Relaxed structures: P63/mmc Ti(0001) on 6H SiC(10-10)

6 cells of Ti(0001) on 1 of SiC(10-10), with [11-20] along [1-210]; the film is strained by +4.9% and −0.9% in the plane and −1.6% along its normal. The learned potential PET-MAD placed the film on the substrate, for up to three pairs of terminations. DFT then relaxed up to 6 Å on each side of the interface, with the rest of the substrate held and the rest of the film rigid, and the same atoms of each slab alone.

The strained slab of P63/mmc Ti(0001) alone (Ti30), relaxed in r2SCAN+rVV10:
30
Lattice="3.0743 0 0 0 15.0858 0 0 0 22.4" pbc="T T F"
Ti 2.608 1.439 6.765
Ti 1.071 3.957 6.766
Ti 2.608 6.467 6.764
Ti 1.072 8.987 6.767
Ti 2.609 11.495 6.763
Ti 1.072 14.016 6.766
Ti 1.073 2.172 8.889
Ti 2.61 4.686 8.891
Ti 1.073 7.201 8.889
Ti 2.611 9.715 8.892
Ti 1.074 12.229 8.888
Ti 2.611 14.744 8.891
Ti 2.608 1.455 11.201
Ti 1.071 3.97 11.201
Ti 2.608 6.484 11.201
Ti 1.071 8.998 11.201
Ti 2.608 11.513 11.201
Ti 1.071 14.027 11.201
Ti 1.062 2.184 13.521
Ti 2.599 4.698 13.521
Ti 1.062 7.213 13.521
Ti 2.599 9.727 13.521
Ti 1.062 12.241 13.521
Ti 2.599 14.755 13.521
Ti 2.599 1.425 15.66
Ti 1.062 3.94 15.66
Ti 2.599 6.454 15.66
Ti 1.062 8.968 15.66
Ti 2.599 11.483 15.66
Ti 1.062 13.997 15.66

The interface (C42Si42Ti30), relaxed in r2SCAN+rVV10:
114
Lattice="3.0743 0 0 0 15.0858 0 0 0 43.2" pbc="T T F"
Si 1.538 5.045 7.493
C 1.537 11.921 7.516
C 1.533 6.829 7.633
Si 1.532 10.199 7.762
Si 3.07 7.479 8.315
C 3.07 9.378 8.348
C 0.001 1.846 8.527
Si 3.073 0.132 8.653
Si 1.537 2.516 9.227
Si 1.536 12.536 9.225
C 1.538 4.379 9.296
C 1.537 14.413 9.255
Si 0.001 5.031 10.16
C 3.073 6.912 10.172
Si 3.073 10.065 10.188
C 3.074 11.944 10.165
Si 1.535 7.527 11.042
C 1.536 9.428 11.045
Si 1.537 0.032 11.085
C 1.537 1.903 11.074
Si 3.074 2.523 11.938
C 0.001 4.409 11.944
Si 3.074 12.567 11.936
C 3.074 14.45 11.935
Si 1.537 5.031 12.828
C 1.537 6.916 12.828
Si 1.537 10.062 12.828
C 1.537 11.948 12.828
Si 0 0.004 13.715
C 0 1.895 13.715
Si 0 7.547 13.715
C 0 9.438 13.715
Si 1.537 2.519 14.602
C 1.537 4.405 14.602
Si 1.537 12.574 14.602
C 1.537 14.459 14.602
Si 0 5.031 15.49
C 0 6.916 15.49
Si 0 10.062 15.49
C 0 11.948 15.49
Si 1.537 0.004 16.378
C 1.537 1.895 16.378
Si 1.537 7.547 16.378
C 1.537 9.438 16.378
Si 0 2.519 17.265
C 0 4.405 17.265
Si 0 12.574 17.265
C 0 14.459 17.265
Si 1.537 5.031 18.152
C 1.537 6.916 18.152
Si 1.537 10.062 18.152
C 1.537 11.948 18.152
Si 0 0.004 19.04
C 0 1.895 19.04
Si 0 7.547 19.04
C 0 9.438 19.04
Si 1.537 2.519 19.927
C 1.537 4.405 19.927
Si 1.537 12.574 19.927
C 1.537 14.459 19.927
Si 3.07 5.043 20.823
C 3.068 6.923 20.827
C 0.005 11.943 20.811
Si 0.004 10.05 20.851
C 1.517 1.888 21.666
Si 1.529 7.55 21.724
Si 1.533 15.082 21.701
C 1.543 9.436 21.775
Si 3.049 2.544 22.497
C 3.049 4.412 22.608
Si 0.023 12.558 22.573
C 3.072 14.447 22.605
C 1.566 11.93 23.449
Si 1.508 5.014 23.544
C 1.525 6.893 23.503
Si 1.549 10.034 23.613
C 3.016 1.893 24.22
Si 3.063 0.028 24.369
Si 3.063 7.525 24.412
C 0.017 9.435 24.529
Si 1.466 2.538 25.055
Si 1.631 12.558 25.186
C 1.465 4.393 25.32
C 1.532 14.543 25.327
Ti 1.311 6.186 26.485
Ti 2.532 8.799 26.596
Ti 2.932 3.752 26.775
Ti 3.07 13.841 26.832
Ti 0.596 11.199 26.953
Ti 1.542 1.07 27.157
Ti 2.685 5.514 28.898
Ti 1.037 7.947 28.881
Ti 1.361 12.965 29.034
Ti 1.193 2.99 29.111
Ti 2.54 10.377 29.092
Ti 2.817 0.359 29.222
Ti 1.182 1.144 31.327
Ti 2.719 3.659 31.327
Ti 1.182 6.173 31.327
Ti 2.719 8.687 31.327
Ti 1.182 11.202 31.327
Ti 2.719 13.716 31.327
Ti 2.711 0.416 33.647
Ti 1.173 2.93 33.647
Ti 2.711 5.444 33.647
Ti 1.173 7.959 33.647
Ti 2.711 10.473 33.647
Ti 1.173 12.987 33.647
Ti 1.173 1.174 35.785
Ti 2.711 3.689 35.785
Ti 1.173 6.203 35.785
Ti 2.711 8.717 35.785
Ti 1.173 11.232 35.785
Ti 2.711 13.746 35.785

The interface (C42Si42Ti30), relaxed in r2SCAN+rVV10:
114
Lattice="3.0743 0 0 0 15.0858 0 0 0 43.2" pbc="T T F"
Si 3.066 12.787 7.133
C 1.531 11.799 7.709
Si 1.53 9.98 7.955
C 3.067 9.108 8.427
C 1.536 5.955 8.455
Si 0.001 0.016 8.662
C 3.073 1.814 8.661
Si 3.072 7.008 8.684
Si 1.535 2.582 9.265
C 1.535 4.7 9.377
Si 1.537 12.525 9.548
C 1.538 14.396 9.489
Si 3.074 9.995 10.424
C 0 11.881 10.388
Si 3.073 5.052 10.463
C 0.001 6.914 10.54
C 1.538 1.963 11.216
Si 1.538 0.061 11.261
Si 1.537 7.526 11.337
C 1.537 9.413 11.277
Si 0 2.513 12.143
C 0 4.388 12.197
Si 0 12.585 12.189
C 0.001 14.475 12.151
Si 1.537 5.031 13.071
C 1.537 6.916 13.071
Si 1.537 10.062 13.071
C 1.537 11.948 13.071
Si 0 0.004 13.959
C 0 1.895 13.959
Si 0 7.547 13.959
C 0 9.438 13.959
Si 1.537 2.519 14.846
C 1.537 4.405 14.846
Si 1.537 12.574 14.846
C 1.537 14.459 14.846
Si 0 5.031 15.734
C 0 6.916 15.734
Si 0 10.062 15.734
C 0 11.948 15.734
Si 1.537 0.004 16.621
C 1.537 1.895 16.621
Si 1.537 7.547 16.621
C 1.537 9.438 16.621
Si 0 2.519 17.509
C 0 4.405 17.509
Si 0 12.574 17.509
C 0 14.459 17.509
Si 1.537 5.031 18.396
C 1.537 6.916 18.396
Si 1.537 10.062 18.396
C 1.537 11.948 18.396
Si 0 0.004 19.284
C 0 1.895 19.284
Si 0 7.547 19.284
C 0 9.438 19.284
Si 1.537 2.519 20.171
C 1.537 4.405 20.171
Si 1.537 12.574 20.171
C 1.537 14.459 20.171
Si 3.073 5.045 21.014
C 0.002 6.925 21.055
Si 0.004 10.069 21.07
C 0.001 11.952 21.083
C 1.533 1.878 21.935
Si 1.54 7.548 21.959
C 1.542 9.431 21.96
Si 1.538 15.068 21.979
C 3.067 4.412 22.75
Si 3.069 2.53 22.787
Si 0.007 12.552 22.892
C 0.001 14.429 22.899
Si 1.528 5.067 23.586
C 1.541 6.938 23.725
Si 1.548 9.998 23.751
C 1.548 11.89 23.792
C 3.064 1.904 24.54
Si 3.07 0 24.685
C 0.015 9.43 24.72
Si 0.004 7.473 24.771
C 1.512 4.401 25.296
Si 1.526 2.555 25.356
Ti 0.008 11.482 25.444
C 1.532 14.87 25.75
Si 3.044 5.216 25.983
Ti 1.606 9.357 26.562
Ti 3.05 1.194 26.991
Ti 1.544 13.339 27.063
Ti 1.49 3.947 27.519
Ti 0.179 7.007 27.541
Ti 0.932 11.007 28.698
Ti 2.501 8.639 29.332
Ti 1.427 0.616 29.41
Ti 2.981 2.982 29.487
Ti 1.554 5.792 29.529
Ti 2.872 13.28 29.484
Ti 2.938 1.441 31.646
Ti 1.401 3.955 31.646
Ti 2.938 6.469 31.646
Ti 1.401 8.984 31.646
Ti 2.938 11.498 31.646
Ti 1.401 14.012 31.646
Ti 1.392 0.712 33.967
Ti 2.929 3.227 33.967
Ti 1.392 5.741 33.967
Ti 2.929 8.255 33.967
Ti 1.392 10.77 33.967
Ti 2.929 13.284 33.967
Ti 2.93 1.471 36.105
Ti 1.392 3.985 36.105
Ti 2.93 6.499 36.105
Ti 1.392 9.014 36.105
Ti 2.93 11.528 36.105
Ti 1.392 14.042 36.105
